Relaxed structures: Fm-3m ScS(100) on F-43m ZnSe(100)

5 cells of ScS(100) on 4 of ZnSe(100), with [031] along [01-1]; the film is strained by −3.0% and −3.0% in the plane and +0.9% along its normal. The learned potential PET-MAD placed the film on the substrate, for up to three pairs of terminations. DFT then relaxed up to 6 Å on each side of the interface, with the rest of the substrate held and the rest of the film rigid, and the same atoms of each slab alone.

The interface (25 S, 25 Sc, 28 Se and 28 Zn atoms), relaxed in r2SCAN+rVV10:
106
Lattice="0 7.9828 0 -7.9828 0 0 0 0 44.8" pbc="T T F"
Zn -5.993 2.002 7.027
Zn -2.001 5.994 7.027
Se -3.754 1.996 7.146
Se -7.745 5.988 7.146
Se -0.246 1.997 7.151
Se -4.238 5.988 7.151
Zn -3.996 0.002 8.613
Zn -0.004 0 8.613
Zn -3.995 3.991 8.613
Zn -0.005 3.993 8.613
Se -5.991 0.011 10.042
Se -5.992 3.98 10.042
Se -2 4.002 10.042
Se -2.001 7.972 10.042
Zn -5.987 1.996 11.454
Zn -1.996 1.996 11.454
Zn -5.987 5.987 11.454
Zn -1.996 5.987 11.454
Se -3.991 1.996 12.865
Se 0 1.996 12.865
Se -3.991 5.987 12.865
Se 0 5.987 12.865
Zn -3.991 0 14.276
Zn 0 0 14.276
Zn -3.991 3.991 14.276
Zn 0 3.991 14.276
Se -5.987 0 15.687
Se -1.996 0 15.687
Se -5.987 3.991 15.687
Se -1.996 3.991 15.687
Zn -5.987 1.996 17.098
Zn -1.996 1.996 17.098
Zn -5.987 5.987 17.098
Zn -1.996 5.987 17.098
Se -3.991 1.996 18.509
Se 0 1.996 18.509
Se -3.991 5.987 18.509
Se 0 5.987 18.509
Zn -0.015 0.001 19.919
Zn -3.988 3.991 19.926
Zn -0.028 4.002 19.91
Zn -3.982 7.973 19.898
Se -2.014 0.007 21.332
Se -6.012 3.991 21.297
Se -5.973 7.925 21.296
Se -1.995 4.048 21.372
Zn -6.124 1.941 22.648
Zn -2.145 2.029 22.734
Zn -5.82 5.956 22.758
Zn -1.855 6.046 22.831
Se -0.162 1.491 24.087
Se -4.24 2.532 24.101
Se -7.747 5.926 24.246
Se -3.84 6.108 24.264
Zn -7.839 3.671 24.781
Zn -4.101 0.369 24.856
S -6.101 7.822 27.045
S -2.858 1.39 27.126
Sc -5.25 2.202 27.225
S -7.698 3.054 27.151
S -4.55 4.588 27.217
S -1.358 6.2 27.198
Sc -0.481 0.619 27.253
Sc -6.933 5.489 27.267
Sc -3.736 6.947 27.3
Sc -2.168 3.808 27.392
Sc -2.92 1.403 29.748
Sc -6.11 7.808 29.719
S -0.517 0.63 29.836
S -5.313 2.211 29.817
Sc -7.699 3.03 29.775
Sc -4.533 4.611 29.801
S -6.917 5.425 29.841
Sc -1.323 6.221 29.801
S -2.122 3.809 29.884
S -3.722 7.004 29.855
Sc -0.526 0.621 32.454
S -2.92 1.42 32.454
Sc -5.315 2.218 32.454
S -7.71 3.016 32.454
Sc -2.122 3.814 32.454
S -4.517 4.613 32.454
Sc -6.912 5.411 32.454
S -1.324 6.209 32.454
Sc -3.719 7.008 32.454
S -6.114 7.806 32.454
S -0.527 0.615 35.005
S -5.317 2.211 35.005
S -2.124 3.808 35.005
S -6.914 5.404 35.005
S -3.72 7.001 35.005
Sc -2.921 1.413 35.123
Sc -7.71 3.01 35.123
Sc -4.517 4.606 35.123
Sc -1.324 6.203 35.123
Sc -6.114 7.799 35.123
Sc -0.526 0.616 37.473
Sc -5.316 2.212 37.473
Sc -2.122 3.809 37.473
Sc -6.912 5.405 37.473
Sc -3.719 7.002 37.473
S -2.921 1.413 37.842
S -7.711 3.01 37.842
S -4.518 4.607 37.842
S -1.325 6.203 37.842
S -6.115 7.8 37.842

The strained slab of Fm-3m ScS(100) alone (25 S and 25 Sc atoms), relaxed in r2SCAN+rVV10:
50
Lattice="0 7.9828 0 -7.9828 0 0 0 0 24" pbc="T T F"
S -2.942 1.434 6.583
S -7.732 3.031 6.583
S -4.539 4.628 6.583
S -1.346 6.224 6.583
S -6.135 7.821 6.583
Sc -0.547 0.636 6.955
Sc -5.337 2.233 6.955
Sc -2.144 3.829 6.955
Sc -6.934 5.426 6.955
Sc -3.74 7.022 6.955
Sc -2.942 1.435 9.289
Sc -7.732 3.032 9.289
Sc -4.539 4.628 9.289
Sc -1.346 6.225 9.289
Sc -6.136 7.822 9.289
S -0.548 0.637 9.434
S -5.337 2.234 9.434
S -2.144 3.83 9.434
S -6.934 5.427 9.434
S -3.741 7.023 9.434
Sc -0.548 0.64 12.004
S -2.942 1.439 12.004
Sc -5.337 2.237 12.004
S -7.732 3.035 12.004
Sc -2.144 3.833 12.004
S -4.539 4.632 12.004
Sc -6.934 5.43 12.004
S -1.346 6.228 12.004
Sc -3.741 7.027 12.004
S -6.135 7.825 12.004
S -0.549 0.634 14.555
S -5.339 2.23 14.555
S -2.146 3.827 14.555
S -6.936 5.423 14.555
S -3.742 7.02 14.555
Sc -2.942 1.432 14.674
Sc -7.732 3.029 14.674
Sc -4.539 4.625 14.674
Sc -1.346 6.222 14.674
Sc -6.136 7.818 14.674
Sc -0.548 0.634 17.023
Sc -5.337 2.231 17.023
Sc -2.144 3.828 17.023
Sc -6.934 5.424 17.023
Sc -3.741 7.021 17.023
S -2.943 1.433 17.392
S -7.733 3.029 17.392
S -4.54 4.626 17.392
S -1.347 6.222 17.392
S -6.136 7.819 17.392

The interface (25 S, 25 Sc, 28 Se and 28 Zn atoms), relaxed in r2SCAN+rVV10:
106
Lattice="0 7.9828 0 -7.9828 0 0 0 0 48" pbc="T T F"
Se -0.01 1.993 7.208
Se -4.001 5.985 7.208
Zn -0.003 0.492 8.933
Zn -0.001 3.499 8.93
Zn -3.995 4.484 8.933
Zn -3.992 7.491 8.93
Se -5.989 0.002 10.251
Se -2.001 0.002 10.254
Se -5.992 3.994 10.254
Se -1.997 3.993 10.251
Zn -5.965 1.998 11.681
Zn -2.016 1.999 11.682
Zn -6.007 5.99 11.682
Zn -1.974 5.989 11.681
Se -3.991 1.996 13.087
Se 0 1.996 13.087
Se -3.991 5.987 13.087
Se 0 5.987 13.087
Zn -3.991 0 14.498
Zn 0 0 14.498
Zn -3.991 3.991 14.498
Zn 0 3.991 14.498
Se -5.987 0 15.91
Se -1.996 0 15.91
Se -5.987 3.991 15.91
Se -1.996 3.991 15.91
Zn -5.987 1.996 17.321
Zn -1.996 1.996 17.321
Zn -5.987 5.987 17.321
Zn -1.996 5.987 17.321
Se -3.991 1.996 18.732
Se 0 1.996 18.732
Se -3.991 5.987 18.732
Se 0 5.987 18.732
Zn -3.991 0 20.143
Zn 0 0 20.143
Zn -3.991 3.991 20.143
Zn 0 3.991 20.143
Se -5.988 4.094 21.542
Se -1.971 4.06 21.562
Se -5.996 7.939 21.579
Se -1.964 7.969 21.564
Zn -6.147 2.047 22.818
Zn -1.813 2.013 22.897
Zn -5.885 5.981 23.139
Zn -1.929 6.026 23.076
Se -4.011 2.09 24.002
Se -7.933 2.235 24.457
Se -7.923 5.907 24.585
Se -3.87 6.219 24.578
Zn -3.547 4.042 25.35
Zn -7.445 0.115 25.351
Zn -4.037 1.198 26.189
Zn -7.687 4.2 26.804
Se -2.461 2.769 27.105
Se -5.86 0.177 27.182
Sc -5.862 1.025 29.715
S -0.27 1.84 29.74
S -5.073 3.458 29.698
Sc -7.466 4.232 29.725
S -1.88 5.093 29.722
S -3.438 0.253 29.755
Sc -2.676 2.685 29.75
S -6.683 6.612 29.872
Sc -4.286 5.856 29.968
Sc -1.056 7.454 30.022
Sc -5.053 3.464 32.35
Sc -3.454 0.259 32.378
S -5.85 1.063 32.406
Sc -0.266 1.852 32.37
S -2.659 2.661 32.414
S -7.453 4.244 32.41
Sc -1.862 5.061 32.36
Sc -6.656 6.638 32.426
S -4.255 5.851 32.48
S -1.063 7.447 32.507
S -3.457 0.264 35.059
Sc -5.851 1.062 35.059
S -0.263 1.86 35.059
Sc -2.658 2.659 35.059
S -5.053 3.457 35.059
Sc -7.448 4.255 35.059
S -1.86 5.053 35.059
Sc -4.255 5.852 35.059
S -6.65 6.65 35.059
Sc -1.062 7.448 35.059
S -5.853 1.055 37.61
S -2.66 2.652 37.61
S -7.45 4.249 37.61
S -4.256 5.845 37.61
S -1.063 7.442 37.61
Sc -3.457 0.257 37.729
Sc -0.264 1.854 37.729
Sc -5.053 3.45 37.729
Sc -1.86 5.047 37.729
Sc -6.65 6.643 37.729
Sc -5.852 1.056 40.078
Sc -2.659 2.653 40.078
Sc -7.448 4.249 40.078
Sc -4.255 5.846 40.078
Sc -1.062 7.442 40.078
S -3.457 0.258 40.447
S -0.264 1.854 40.447
S -5.054 3.451 40.447
S -1.861 5.047 40.447
S -6.651 6.644 40.447
